Relaxed structures from a DFT study of an adlayer of Cp on Si-terminated NiSi2(111)

They can include metastable forms and reference structures, such as a clean host or a free molecule. Learned potentials proposed many of the starting structures, and made any amorphous part.

A slab (C45H45Ni48Si96), relaxed in rev-vdW-DF2 with the first 72 atoms held:
234
Lattice="13.3188 0 0 -6.6594 11.5344 0 0 0 30" pbc="T T F"
Si 2.22 0 6
Si 8.879 0 6
Si -1.11 1.922 6
Si 5.549 1.922 6
Si 2.22 3.845 6
Si 8.879 3.845 6
Si -1.11 5.767 6
Si 5.55 5.767 6
Si -4.44 7.69 6
Si 2.22 7.69 6
Si -1.11 9.612 6
Si 5.55 9.612 6
Ni 4.44 0 6.785
Ni 11.099 0 6.785
Ni 1.11 1.922 6.785
Ni 7.769 1.922 6.785
Ni -2.22 3.845 6.785
Ni 4.44 3.845 6.785
Ni 1.11 5.767 6.785
Ni 7.769 5.767 6.785
Ni -2.22 7.69 6.785
Ni 4.44 7.69 6.785
Ni -5.549 9.612 6.785
Ni 1.11 9.612 6.785
Si 0 0 7.57
Si 6.659 0 7.57
Si 3.33 1.922 7.57
Si 9.989 1.922 7.57
Si 0 3.845 7.57
Si 6.659 3.845 7.57
Si -3.33 5.767 7.57
Si 3.33 5.767 7.57
Si 0 7.69 7.57
Si 6.659 7.69 7.57
Si -3.33 9.612 7.57
Si 3.33 9.612 7.57
Si 4.44 0 9.139
Si 11.099 0 9.139
Si 1.11 1.922 9.139
Si 7.769 1.922 9.139
Si -2.22 3.845 9.139
Si 4.44 3.845 9.139
Si 1.11 5.767 9.139
Si 7.769 5.767 9.139
Si -2.22 7.69 9.139
Si 4.44 7.69 9.139
Si -5.549 9.612 9.139
Si 1.11 9.612 9.139
Ni 0 0 9.924
Ni 6.659 0 9.924
Ni 3.33 1.922 9.924
Ni 9.989 1.922 9.924
Ni 0 3.845 9.924
Ni 6.659 3.845 9.924
Ni -3.33 5.767 9.924
Ni 3.33 5.767 9.924
Ni 0 7.69 9.924
Ni 6.659 7.69 9.924
Ni -3.33 9.612 9.924
Ni 3.33 9.612 9.924
Si 2.22 0 10.709
Si 8.879 0 10.709
Si -1.11 1.922 10.709
Si 5.549 1.922 10.709
Si 2.22 3.845 10.709
Si 8.879 3.845 10.709
Si -1.11 5.767 10.709
Si 5.55 5.767 10.709
Si -4.44 7.69 10.709
Si 2.22 7.69 10.709
Si -1.11 9.612 10.709
Si 5.55 9.612 10.709
Si -0.014 0.022 12.3
Si 6.678 0 12.283
Si 3.328 1.923 12.282
Si 10.009 1.929 12.302
Si 0.021 3.871 12.3
Si 6.657 3.869 12.291
Si -3.32 5.775 12.299
Si 3.338 5.779 12.298
Si 0.001 7.698 12.294
Si 6.661 7.72 12.305
Si -3.335 9.616 12.281
Si 3.344 9.605 12.305
Ni 5.551 1.925 13.011
Ni 2.249 3.847 13.047
Ni 8.879 3.85 13.035
Ni -1.1 5.778 13.046
Ni 5.554 5.798 13.05
Ni -4.435 7.695 13.033
Ni 2.211 7.683 13.03
Ni -1.112 9.622 13.014
Ni -4.457 11.528 13.021
Ni 2.246 11.523 13.043
Ni -1.101 1.969 13.056
Ni 5.548 9.637 13.075
Si 7.768 1.918 13.74
Si 4.43 0 13.784
Si 1.117 1.922 13.817
Si 4.471 3.849 13.842
Si 1.113 5.76 13.84
Si 7.773 5.775 13.846
Si -2.219 7.691 13.825
Si 4.427 7.706 13.849
Si 1.102 9.602 13.815
Si 11.12 0.034 13.896
Si -2.226 3.875 13.874
Si 7.761 9.604 13.858
Si 5.574 1.892 15.433
Si -1.103 9.61 15.435
Si -4.488 11.506 15.426
Si -1.082 2.02 15.518
Si 2.3 3.849 15.473
Si 8.856 3.813 15.457
Si -1.093 5.797 15.539
Si 5.54 5.835 15.503
Si 8.884 7.645 15.469
Si 2.19 7.674 15.511
Si 2.275 11.478 15.476
Si 5.551 9.665 15.598
Ni 7.772 1.829 15.957
Ni -2.257 11.523 16.032
Ni 1.16 1.922 16.07
Ni 4.563 3.825 16.113
Ni 1.148 5.729 16.101
Ni 7.753 5.742 16.115
Ni -2.212 7.695 16.082
Ni 4.379 7.75 16.11
Ni 1.078 9.588 16.07
Ni 7.761 9.564 16.136
Ni 11.162 0.108 16.18
Ni -2.266 3.931 16.152
Si 3.357 1.919 16.819
Si -3.311 9.603 16.77
Si 0.03 3.847 16.939
Si 9.879 1.961 16.98
Si 6.78 3.803 17.014
Si 3.396 5.702 16.977
Si 6.643 7.64 17.017
Si 0.043 7.666 16.992
Si 3.31 9.681 16.964
Si -0.062 11.53 16.954
Si 0.091 0.035 17.105
Si 9.853 5.86 17.163
H 9.546 3.688 18.281
H 2.048 10.999 18.301
H -0.484 2.236 18.514
H 5.121 6.768 18.533
H 6.982 2.049 18.576
C 9.066 2.721 18.639
H -0.962 6.429 18.601
H -4.541 8.5 18.579
C 7.54 2.998 18.706
C 2.814 10.326 18.739
H 3.979 0.278 18.81
C -0.096 3.243 18.779
H 2.294 4.825 18.783
C 6.058 7.295 18.837
C 3.34 5.224 18.862
C -0.367 7.327 18.879
H -0.449 10.347 18.914
H -4.208 10.43 18.914
C -0.428 11.466 18.921
C -3.514 6.512 19.049
H -2.476 6.904 18.966
H -1.911 9.011 19.015
H 10.967 0.393 19.126
H 4.263 3.129 19.054
H 6.509 10.308 19.088
C -6.306 11.308 19.055
H -2.019 4.274 19.244
H 1.988 2.535 19.349
C -4.185 7.812 19.338
H 4.97 9.226 19.329
C 4.893 0.406 19.374
H 1.433 8.678 19.405
C 4.051 4.085 19.528
H 7.258 5.484 19.477
C -1.16 8.415 19.525
C -4.916 11.005 19.501
C 1.107 3.105 19.633
C -1.064 3.95 19.633
C 3.723 11.133 19.567
C 5.596 8.418 19.687
C 2.194 9.39 19.687
C 6.72 6.375 19.783
H 2.963 7.282 19.764
H 1.081 5.928 19.907
C 3.309 6.269 19.919
C 9.479 2.646 20.033
C 0.459 6.804 19.992
H 8.187 0.161 20.118
C 7.115 0.287 20.067
C 7.323 3.355 20.107
C -0.196 0.523 20.234
H 12.165 1.019 20.299
H 10.489 2.411 20.361
C -3.394 5.901 20.416
H 6.365 3.685 20.492
C 4.991 0.909 20.636
H 10.352 4.941 20.651
C -4.217 8.015 20.683
C 4.199 4.384 20.845
C -0.83 8.487 20.845
C -4.751 11.382 20.796
C 8.461 3.106 20.862
C 0.842 3.652 20.853
C -0.511 4.172 20.857
C 2.705 9.61 20.931
C 3.644 10.71 20.862
C 6.545 6.845 21.045
C 5.885 8.132 20.986
C 6.363 0.815 21.071
C 3.767 5.746 21.084
C 0.149 7.465 21.141
C 0.703 0.498 21.249
H 4.166 1.313 21.221
H -4.603 8.905 21.173
C -3.736 6.834 21.345
H -3.869 11.186 21.4
H 4.58 3.709 21.614
H -1.241 9.202 21.558
H 1.525 3.674 21.701
H -0.973 4.707 21.686
H 4.206 11.111 21.705
H 5.617 8.745 21.847
H 2.442 9.061 21.835
H 8.536 3.222 21.943
H 6.74 1.128 22.044
H 3.835 6.271 22.036
H 6.894 6.361 21.958
H 0.557 7.244 22.128
H 0.553 0.942 22.233
H -3.648 6.706 22.425

A slab (C50H50Ni48Si96), relaxed in rev-vdW-DF2 with the first 72 atoms held:
244
Lattice="13.3188 0 0 -6.6594 11.5344 0 0 0 30" pbc="T T F"
Si 2.22 0 6
Si 8.879 0 6
Si -1.11 1.922 6
Si 5.549 1.922 6
Si 2.22 3.845 6
Si 8.879 3.845 6
Si -1.11 5.767 6
Si 5.55 5.767 6
Si -4.44 7.69 6
Si 2.22 7.69 6
Si -1.11 9.612 6
Si 5.55 9.612 6
Ni 4.44 0 6.785
Ni 11.099 0 6.785
Ni 1.11 1.922 6.785
Ni 7.769 1.922 6.785
Ni -2.22 3.845 6.785
Ni 4.44 3.845 6.785
Ni 1.11 5.767 6.785
Ni 7.769 5.767 6.785
Ni -2.22 7.69 6.785
Ni 4.44 7.69 6.785
Ni -5.549 9.612 6.785
Ni 1.11 9.612 6.785
Si 0 0 7.57
Si 6.659 0 7.57
Si 3.33 1.922 7.57
Si 9.989 1.922 7.57
Si 0 3.845 7.57
Si 6.659 3.845 7.57
Si -3.33 5.767 7.57
Si 3.33 5.767 7.57
Si 0 7.69 7.57
Si 6.659 7.69 7.57
Si -3.33 9.612 7.57
Si 3.33 9.612 7.57
Si 4.44 0 9.139
Si 11.099 0 9.139
Si 1.11 1.922 9.139
Si 7.769 1.922 9.139
Si -2.22 3.845 9.139
Si 4.44 3.845 9.139
Si 1.11 5.767 9.139
Si 7.769 5.767 9.139
Si -2.22 7.69 9.139
Si 4.44 7.69 9.139
Si -5.549 9.612 9.139
Si 1.11 9.612 9.139
Ni 0 0 9.924
Ni 6.659 0 9.924
Ni 3.33 1.922 9.924
Ni 9.989 1.922 9.924
Ni 0 3.845 9.924
Ni 6.659 3.845 9.924
Ni -3.33 5.767 9.924
Ni 3.33 5.767 9.924
Ni 0 7.69 9.924
Ni 6.659 7.69 9.924
Ni -3.33 9.612 9.924
Ni 3.33 9.612 9.924
Si 2.22 0 10.709
Si 8.879 0 10.709
Si -1.11 1.922 10.709
Si 5.549 1.922 10.709
Si 2.22 3.845 10.709
Si 8.879 3.845 10.709
Si -1.11 5.767 10.709
Si 5.55 5.767 10.709
Si -4.44 7.69 10.709
Si 2.22 7.69 10.709
Si -1.11 9.612 10.709
Si 5.55 9.612 10.709
Si 0.023 0.019 12.3
Si 6.661 0.021 12.286
Si 3.329 1.943 12.305
Si 10.003 1.915 12.304
Si 0.009 3.849 12.302
Si 6.672 3.856 12.299
Si -3.324 5.765 12.298
Si 3.339 5.772 12.299
Si 0.011 7.687 12.288
Si 6.665 7.699 12.286
Si -3.312 9.628 12.296
Si 3.325 9.619 12.282
Ni 5.543 1.947 13.034
Ni 8.9 3.838 13.025
Ni 2.224 3.862 13.041
Ni 5.57 5.777 13.05
Ni -4.444 7.699 13.031
Ni 2.215 7.693 13.032
Ni -1.079 9.626 13.01
Ni 5.552 9.627 13.006
Ni 2.252 0.013 13.061
Ni -1.092 1.93 13.052
Ni -1.107 5.752 13.056
Ni 2.206 11.515 13.06
Si -2.205 7.705 13.717
Si 4.482 0.001 13.848
Si 11.099 0.01 13.799
Si 7.772 1.927 13.777
Si 4.44 3.86 13.846
Si 1.113 5.769 13.846
Si 7.795 5.753 13.832
Si 4.433 7.697 13.761
Si -5.553 9.627 13.774
Si 1.119 1.938 13.852
Si 11.096 3.821 13.912
Si 1.099 9.585 13.915
Si 5.548 9.644 15.417
Si 2.293 0.008 15.52
Si -1.078 1.918 15.547
Si 5.522 1.961 15.492
Si 8.878 3.803 15.5
Si 2.214 3.861 15.535
Si -1.145 5.754 15.477
Si 5.575 5.765 15.505
Si 2.215 7.659 15.464
Si 8.85 7.695 15.48
Si -1.08 9.611 15.473
Si 2.161 11.511 15.477
Ni -2.254 7.73 15.922
Ni 11.065 0.007 16.047
Ni 7.709 1.922 16.002
Ni 4.443 7.715 15.989
Ni -5.562 9.653 16.019
Ni 1.169 1.919 16.112
Ni 4.432 3.909 16.112
Ni 1.08 5.768 16.112
Ni 7.818 5.75 16.094
Ni -2.102 11.527 16.116
Ni 11.076 3.801 16.203
Ni 1.087 9.544 16.236
Si 6.627 7.675 16.816
Si 3.401 1.885 16.94
Si -3.361 9.614 16.882
Si 3.345 9.604 16.851
Si 6.632 11.517 16.932
Si 6.69 3.818 16.996
Si -3.268 5.827 16.982
Si 3.311 5.817 16.985
Si -0.16 7.629 17.014
Si 9.808 1.79 17.065
Si 0 3.878 17.052
Si 6.828 -0.001 17.175
H -0.645 5.822 18.225
H 4.96 2.547 18.436
H -0.798 1.388 18.507
H 4.425 7.155 18.549
H 7.425 8.854 18.52
H 2.995 11.431 18.504
C -1.05 6.787 18.616
H -3.045 7.646 18.556
C 9.167 0.87 18.744
H 9.269 4.38 18.654
C -2.587 6.645 18.689
C 6.728 8.006 18.7
H -3.383 11.024 18.699
C 13.054 0.452 18.8
C 4.013 2.082 18.781
C 3.572 6.491 18.82
H -0.999 9.72 18.847
C -3.279 9.92 18.809
C 7.634 0.62 18.9
H 7.164 1.623 18.912
C 7.014 4.069 18.92
H 6.676 5.137 18.896
H 1.946 8.098 18.875
H 0.592 2.814 19.045
C -0.027 3.757 19.012
H 2.798 3.924 19.086
H 1.852 1.188 19.16
H 11.187 2.937 19.155
H 8.279 6.492 19.245
H 4.892 9.237 19.177
C 8.45 4.138 19.324
C 2.533 7.366 19.429
C -1.936 9.631 19.397
H 5.028 0.22 19.547
C 5.64 8.547 19.546
C 0.93 0.823 19.594
C 3.221 3.048 19.552
C 7.432 7.064 19.586
H 4.472 11.094 19.582
C -1.286 3.354 19.691
C 4.365 1.043 19.764
C 5.476 11.411 19.813
H 4.924 5.044 19.89
C -4.216 9.601 19.924
H -5.282 9.799 19.919
H 1.643 5 19.967
C 4.082 5.707 19.959
C -0.624 6.81 20.003
C 9.559 1.294 20.12
C 0.691 4.505 20.08
C -2.832 6.334 20.107
C 6.365 3.532 20.163
H 5.314 3.327 20.298
H 0.381 7.042 20.322
H 0.607 9.549 20.349
C 7.49 0.222 20.424
H 10.527 1.702 20.374
H 3.248 9.873 20.449
H 9.515 6.144 20.542
C 8.564 3.881 20.65
C -2.092 9.294 20.704
H 6.509 0.557 20.781
C 3.135 2.633 20.848
C 2.498 7.118 20.77
C 6.886 7.121 20.832
C 5.778 8.054 20.807
C 0.686 0.573 20.912
C -1.695 6.516 20.851
C 8.619 1.014 21.021
C 3.863 1.39 20.982
C -1.164 3.571 21.035
C -3.498 9.273 21.03
C 1.069 10.312 21.003
C 6.027 11.533 21.048
C 3.462 6.097 21.103
C 7.269 3.513 21.173
H 9.485 3.91 21.226
C 2.526 9.999 21.248
C 0.067 4.269 21.276
H -1.301 9.057 21.406
H 1.857 7.603 21.504
H 2.601 3.142 21.648
H 1.383 0.738 21.731
H 7.217 6.558 21.706
H 5.151 8.304 21.661
H -1.886 3.293 21.803
H 4.008 0.838 21.912
H -1.636 6.45 21.937
H -3.917 9.061 22.015
H 5.548 11.259 21.988
H 8.701 1.18 22.097
H 3.678 5.731 22.107
H 7.051 3.247 22.208
H 0.425 4.608 22.25
C 0.513 10.28 22.413
C 2.76 9.846 22.57
H -0.517 10.534 22.658
H 3.719 9.614 23.033
C 1.506 10.028 23.296
H 1.402 9.988 24.38

A slab (C50H50Ni48Si96), relaxed in rev-vdW-DF2 with the first 72 atoms held:
244
Lattice="13.3188 0 0 -6.6594 11.5344 0 0 0 30" pbc="T T F"
Si 2.22 0 6
Si 8.879 0 6
Si -1.11 1.922 6
Si 5.549 1.922 6
Si 2.22 3.845 6
Si 8.879 3.845 6
Si -1.11 5.767 6
Si 5.55 5.767 6
Si -4.44 7.69 6
Si 2.22 7.69 6
Si -1.11 9.612 6
Si 5.55 9.612 6
Ni 4.44 0 6.785
Ni 11.099 0 6.785
Ni 1.11 1.922 6.785
Ni 7.769 1.922 6.785
Ni -2.22 3.845 6.785
Ni 4.44 3.845 6.785
Ni 1.11 5.767 6.785
Ni 7.769 5.767 6.785
Ni -2.22 7.69 6.785
Ni 4.44 7.69 6.785
Ni -5.549 9.612 6.785
Ni 1.11 9.612 6.785
Si 0 0 7.57
Si 6.659 0 7.57
Si 3.33 1.922 7.57
Si 9.989 1.922 7.57
Si 0 3.845 7.57
Si 6.659 3.845 7.57
Si -3.33 5.767 7.57
Si 3.33 5.767 7.57
Si 0 7.69 7.57
Si 6.659 7.69 7.57
Si -3.33 9.612 7.57
Si 3.33 9.612 7.57
Si 4.44 0 9.139
Si 11.099 0 9.139
Si 1.11 1.922 9.139
Si 7.769 1.922 9.139
Si -2.22 3.845 9.139
Si 4.44 3.845 9.139
Si 1.11 5.767 9.139
Si 7.769 5.767 9.139
Si -2.22 7.69 9.139
Si 4.44 7.69 9.139
Si -5.549 9.612 9.139
Si 1.11 9.612 9.139
Ni 0 0 9.924
Ni 6.659 0 9.924
Ni 3.33 1.922 9.924
Ni 9.989 1.922 9.924
Ni 0 3.845 9.924
Ni 6.659 3.845 9.924
Ni -3.33 5.767 9.924
Ni 3.33 5.767 9.924
Ni 0 7.69 9.924
Ni 6.659 7.69 9.924
Ni -3.33 9.612 9.924
Ni 3.33 9.612 9.924
Si 2.22 0 10.709
Si 8.879 0 10.709
Si -1.11 1.922 10.709
Si 5.549 1.922 10.709
Si 2.22 3.845 10.709
Si 8.879 3.845 10.709
Si -1.11 5.767 10.709
Si 5.55 5.767 10.709
Si -4.44 7.69 10.709
Si 2.22 7.69 10.709
Si -1.11 9.612 10.709
Si 5.55 9.612 10.709
Si 0.015 0.004 12.302
Si 3.338 1.929 12.288
Si 9.997 1.919 12.289
Si -0.004 3.848 12.284
Si 6.674 3.86 12.297
Si -3.326 5.79 12.284
Si 3.354 5.779 12.299
Si 0.014 7.687 12.299
Si 6.659 7.706 12.308
Si -3.324 9.62 12.298
Si 3.342 9.616 12.302
Si -0.001 11.531 12.296
Ni 5.545 1.929 13.034
Ni 12.201 1.919 13.04
Ni 2.224 3.853 13.004
Ni 8.909 3.864 13.007
Ni -1.119 5.757 13.048
Ni -4.446 7.708 13.036
Ni 2.24 7.696 13.045
Ni -1.102 9.606 13.014
Ni 5.558 9.632 13.045
Ni 2.247 0.007 13.059
Ni 5.577 5.774 13.069
Ni 2.216 11.517 13.054
Si 7.781 1.941 13.707
Si 1.107 1.925 13.767
Si 4.434 3.852 13.795
Si 1.112 5.771 13.783
Si -2.219 7.696 13.79
Si -5.543 9.621 13.844
Si 4.433 11.531 13.847
Si 11.094 3.831 13.889
Si 7.805 5.774 13.861
Si 4.449 7.7 13.854
Si 1.094 9.585 13.883
Si -2.189 11.52 13.855
Si 2.219 3.857 15.421
Si 5.525 1.93 15.497
Si 12.191 1.88 15.469
Si 8.911 3.88 15.451
Si -1.151 5.755 15.461
Si 5.615 5.763 15.537
Si 2.243 7.671 15.518
Si 8.853 7.722 15.515
Si -1.132 9.565 15.484
Si 5.549 9.616 15.53
Si -4.396 11.527 15.523
Si 2.173 11.504 15.476
Ni 7.747 1.988 15.908
Ni 1.107 1.93 15.998
Ni 4.418 3.865 16.045
Ni 1.088 5.761 16.025
Ni -2.279 7.684 16.018
Ni 7.874 5.768 16.135
Ni 4.497 7.681 16.119
Ni -5.549 9.666 16.108
Ni -2.154 11.52 16.122
Ni 4.367 11.507 16.118
Ni 11.101 3.807 16.2
Ni 1.058 9.54 16.159
Si 0.027 3.825 16.849
Si 13.264 0.019 16.921
Si 3.285 1.898 16.878
Si 9.855 1.971 16.932
Si 6.625 3.853 16.914
Si 3.306 5.756 16.915
Si 6.779 0.062 16.96
Si 6.714 7.66 16.975
Si 3.3 9.531 17.04
Si -3.294 9.578 17.032
Si -0.174 7.525 17.077
Si -3.143 5.767 17.181
H 9.671 0.39 18.184
H -0.323 5.564 18.445
H 1.103 1.206 18.53
H 8.134 8.476 18.529
C 7.548 0.885 18.649
C 9.058 1.251 18.595
H 6.995 1.843 18.576
H 3.863 3.137 18.631
H 2.444 7.129 18.557
H -0.723 10.12 18.623
C -0.779 6.535 18.748
H 2.177 10.608 18.691
C 0.209 0.577 18.756
C 3.345 2.168 18.789
C 6.683 4.141 18.845
H 6.559 5.248 18.762
C 3.022 6.197 18.773
C 7.271 7.845 18.832
H 8.96 3.992 18.929
C -2.316 6.351 18.917
H -2.749 7.37 18.917
C 2.848 9.77 18.943
H -1.286 2.279 18.994
C -2.96 9.806 18.967
H -3.272 10.881 18.98
H 5.139 0.866 19.17
H 4.982 7.217 19.197
H 8.531 6.038 19.286
H 0.975 8.593 19.276
C -1.509 9.836 19.318
H 1.246 4.973 19.424
C -0.748 1.457 19.467
H 1.378 3.073 19.464
C 8.017 3.875 19.462
H 5.811 9.43 19.469
C 4.235 1.288 19.579
C 4.189 6.594 19.582
H -5.203 10.472 19.59
C 2.228 2.46 19.724
C 2.201 5.394 19.703
C 7.814 6.75 19.661
C 1.908 8.929 19.711
H 4.656 10.88 19.734
C 6.436 8.609 19.774
C -5.968 11.194 19.79
C 5.734 3.786 19.935
H 4.669 3.967 19.91
C 3.84 10.198 19.941
C 7.349 0.443 20.041
C 9.456 1.264 19.982
C -0.335 6.867 20.128
C -3.571 9.237 20.219
H 10.431 1.57 20.331
H 6.409 0.082 20.439
H 10.465 3.787 20.368
H -0.189 3.972 20.416
C -2.48 5.966 20.442
H 0.679 7.132 20.386
H -4.617 9.033 20.405
C -1.342 9.514 20.625
C 8.462 0.715 20.798
C 12.566 1.094 20.785
C 3.737 1.15 20.838
C 7.842 3.517 20.761
H -3.435 6.364 20.802
C 2.498 1.895 20.93
C 2.786 5.397 20.93
C 4.022 6.149 20.855
C 7.395 6.904 20.948
C -2.331 4.512 21.017
C -1.29 6.663 21.035
C 6.541 8.069 21.019
C 2.317 8.869 21.013
C -6.518 11.517 20.989
C 6.431 3.455 21.053
C 3.53 9.639 21.148
C -0.896 4.096 21.228
C -2.623 9.153 21.185
H -0.396 9.501 21.163
H 8.62 3.296 21.482
H 4.185 0.571 21.645
H 11.995 1.562 21.584
H 4.707 6.308 21.686
H 1.882 1.98 21.824
H 2.394 4.913 21.825
H 7.673 6.272 21.791
H 1.802 8.363 21.831
H 8.555 0.561 21.873
H 6.031 8.423 21.914
H -6.313 11.033 21.944
H 5.995 3.217 22.024
H -1.174 6.784 22.114
H 4.081 9.785 22.078
H -2.804 8.85 22.216
C 10.455 4.494 22.434
C -0.655 3.881 22.539
H 9.448 4.806 22.703
H 0.293 3.568 22.977
C -1.881 4.136 23.292
H -1.972 4.069 24.377

A slab (C50H50Ni48Si96), relaxed in rev-vdW-DF2 with the first 72 atoms held:
244
Lattice="13.3188 0 0 -6.6594 11.5344 0 0 0 30" pbc="T T F"
Si 2.22 0 6
Si 8.879 0 6
Si -1.11 1.922 6
Si 5.549 1.922 6
Si 2.22 3.845 6
Si 8.879 3.845 6
Si -1.11 5.767 6
Si 5.55 5.767 6
Si -4.44 7.69 6
Si 2.22 7.69 6
Si -1.11 9.612 6
Si 5.55 9.612 6
Ni 4.44 0 6.785
Ni 11.099 0 6.785
Ni 1.11 1.922 6.785
Ni 7.769 1.922 6.785
Ni -2.22 3.845 6.785
Ni 4.44 3.845 6.785
Ni 1.11 5.767 6.785
Ni 7.769 5.767 6.785
Ni -2.22 7.69 6.785
Ni 4.44 7.69 6.785
Ni -5.549 9.612 6.785
Ni 1.11 9.612 6.785
Si 0 0 7.57
Si 6.659 0 7.57
Si 3.33 1.922 7.57
Si 9.989 1.922 7.57
Si 0 3.845 7.57
Si 6.659 3.845 7.57
Si -3.33 5.767 7.57
Si 3.33 5.767 7.57
Si 0 7.69 7.57
Si 6.659 7.69 7.57
Si -3.33 9.612 7.57
Si 3.33 9.612 7.57
Si 4.44 0 9.139
Si 11.099 0 9.139
Si 1.11 1.922 9.139
Si 7.769 1.922 9.139
Si -2.22 3.845 9.139
Si 4.44 3.845 9.139
Si 1.11 5.767 9.139
Si 7.769 5.767 9.139
Si -2.22 7.69 9.139
Si 4.44 7.69 9.139
Si -5.549 9.612 9.139
Si 1.11 9.612 9.139
Ni 0 0 9.924
Ni 6.659 0 9.924
Ni 3.33 1.922 9.924
Ni 9.989 1.922 9.924
Ni 0 3.845 9.924
Ni 6.659 3.845 9.924
Ni -3.33 5.767 9.924
Ni 3.33 5.767 9.924
Ni 0 7.69 9.924
Ni 6.659 7.69 9.924
Ni -3.33 9.612 9.924
Ni 3.33 9.612 9.924
Si 2.22 0 10.709
Si 8.879 0 10.709
Si -1.11 1.922 10.709
Si 5.549 1.922 10.709
Si 2.22 3.845 10.709
Si 8.879 3.845 10.709
Si -1.11 5.767 10.709
Si 5.55 5.767 10.709
Si -4.44 7.69 10.709
Si 2.22 7.69 10.709
Si -1.11 9.612 10.709
Si 5.55 9.612 10.709
Si 0.012 0.008 12.302
Si 6.655 0.001 12.296
Si 3.335 1.932 12.288
Si 9.994 1.922 12.289
Si -0.008 3.851 12.284
Si 6.67 3.864 12.297
Si -3.33 5.794 12.284
Si 3.35 5.783 12.299
Si 0.01 7.691 12.299
Si 6.655 7.71 12.308
Si -3.327 9.624 12.298
Si 3.339 9.62 12.302
Ni 5.541 1.934 13.034
Ni 12.197 1.923 13.041
Ni 2.22 3.857 13.004
Ni 8.905 3.868 13.007
Ni -1.123 5.761 13.048
Ni -4.45 7.712 13.036
Ni 2.236 7.7 13.045
Ni -1.105 9.61 13.014
Ni 5.553 9.636 13.045
Ni 2.243 0.011 13.059
Ni 5.573 5.778 13.069
Ni 2.212 11.521 13.055
Si 7.778 1.945 13.706
Si 11.088 0.001 13.848
Si 1.103 1.93 13.768
Si 4.429 3.857 13.795
Si 1.107 5.775 13.783
Si -2.223 7.7 13.789
Si -5.548 9.627 13.843
Si 11.089 3.836 13.889
Si 7.8 5.779 13.86
Si 4.444 7.705 13.855
Si 1.09 9.589 13.884
Si -2.194 11.525 13.855
Si 2.21 3.866 15.421
Si 8.902 3.89 15.45
Si 2.255 0.003 15.523
Si 5.516 1.94 15.498
Si 12.181 1.889 15.47
Si -1.161 5.765 15.461
Si 5.605 5.772 15.535
Si 2.234 7.681 15.518
Si 8.843 7.733 15.514
Si -1.14 9.575 15.485
Si 5.539 9.626 15.53
Si 2.164 11.513 15.477
Ni 7.737 1.998 15.907
Ni 1.097 1.939 15.999
Ni 4.407 3.875 16.046
Ni 1.078 5.77 16.023
Ni -2.288 7.695 16.016
Ni 7.864 5.778 16.133
Ni 4.487 7.69 16.12
Ni -5.559 9.678 16.107
Ni -2.163 11.531 16.122
Ni 4.357 11.517 16.12
Ni 11.091 3.817 16.2
Ni 1.05 9.55 16.16
Si 0.018 3.835 16.849
Si 13.253 0.03 16.924
Si 3.274 1.908 16.881
Si 9.845 1.983 16.931
Si 6.614 3.865 16.911
Si 3.296 5.766 16.917
Si 6.769 0.073 16.96
Si 6.703 7.67 16.971
Si 3.29 9.542 17.046
Si -3.305 9.589 17.029
Si -0.183 7.535 17.074
Si -3.156 5.778 17.181
H 9.662 0.408 18.192
H -0.339 5.574 18.442
H 1.086 1.225 18.53
H 8.123 8.488 18.523
C 7.537 0.898 18.647
C 9.046 1.27 18.595
H 6.981 1.857 18.576
H 3.846 3.148 18.633
H 2.416 7.138 18.551
H -0.738 10.135 18.624
C -0.792 6.547 18.745
H 2.168 10.627 18.693
C 0.194 0.596 18.759
C 3.329 2.179 18.793
C 6.665 4.161 18.84
H 6.547 5.268 18.751
C 3.001 6.212 18.773
C 7.257 7.862 18.827
H 8.94 4.006 18.938
C -2.329 6.371 18.914
H -2.759 7.392 18.907
C 2.835 9.786 18.949
H -1.304 2.297 18.99
C -2.975 9.822 18.964
H -3.288 10.896 18.975
H 5.126 0.882 19.174
H 4.95 7.252 19.199
H 8.509 6.055 19.299
H 0.956 8.614 19.275
C -1.525 9.853 19.318
H 1.233 4.975 19.424
H 5.801 9.458 19.445
C -0.765 1.477 19.466
H 1.36 3.083 19.471
C 7.994 3.892 19.466
C 4.222 1.304 19.584
C 4.163 6.622 19.584
H -5.214 10.498 19.603
C 2.213 2.473 19.729
C 2.185 5.404 19.704
C 7.792 6.771 19.666
C 1.888 8.95 19.714
C 6.42 8.636 19.759
H 4.64 10.894 19.751
C -5.982 11.218 19.798
C 5.708 3.815 19.925
H 4.644 4.002 19.893
C 7.338 0.457 20.04
C 9.44 1.292 19.983
C 3.822 10.213 19.953
C -0.345 6.879 20.124
C -3.589 9.254 20.215
H 10.411 1.607 20.334
H 6.399 0.091 20.436
H 10.431 3.821 20.376
H -0.221 3.985 20.448
C -2.497 5.997 20.441
H 0.671 7.139 20.38
H -4.635 9.049 20.399
C -1.36 9.532 20.625
C 8.447 0.739 20.798
C 12.547 1.118 20.785
C 3.727 1.169 20.844
C 7.809 3.538 20.765
H -3.447 6.408 20.798
C 2.487 1.913 20.936
C 2.769 5.414 20.931
C 3.998 6.178 20.857
C 7.366 6.935 20.949
C 0.124 0.009 20.994
C 6.397 3.484 21.049
C -2.365 4.545 21.026
C -1.3 6.685 21.032
C 6.516 8.103 21.008
C 2.289 8.892 21.019
C -2.643 9.172 21.183
H -0.416 9.519 21.166
C 3.503 9.658 21.16
C -0.935 4.118 21.253
H 8.583 3.317 21.492
H 11.975 1.588 21.582
H 4.179 0.594 21.653
H 4.68 6.344 21.689
H 1.873 2 21.831
H 2.38 4.928 21.826
H 7.638 6.307 21.798
H 1.768 8.388 21.834
H 8.539 0.589 21.874
H 6.003 8.464 21.898
H 5.954 3.251 22.017
H -6.331 11.063 21.952
H -1.184 6.809 22.11
H 4.048 9.805 22.093
H -2.826 8.869 22.214
C 10.407 4.541 22.438
C -0.71 3.906 22.567
H 9.4 4.862 22.694
H 0.231 3.587 23.016
C -1.941 4.179 23.307
H -2.043 4.117 24.391
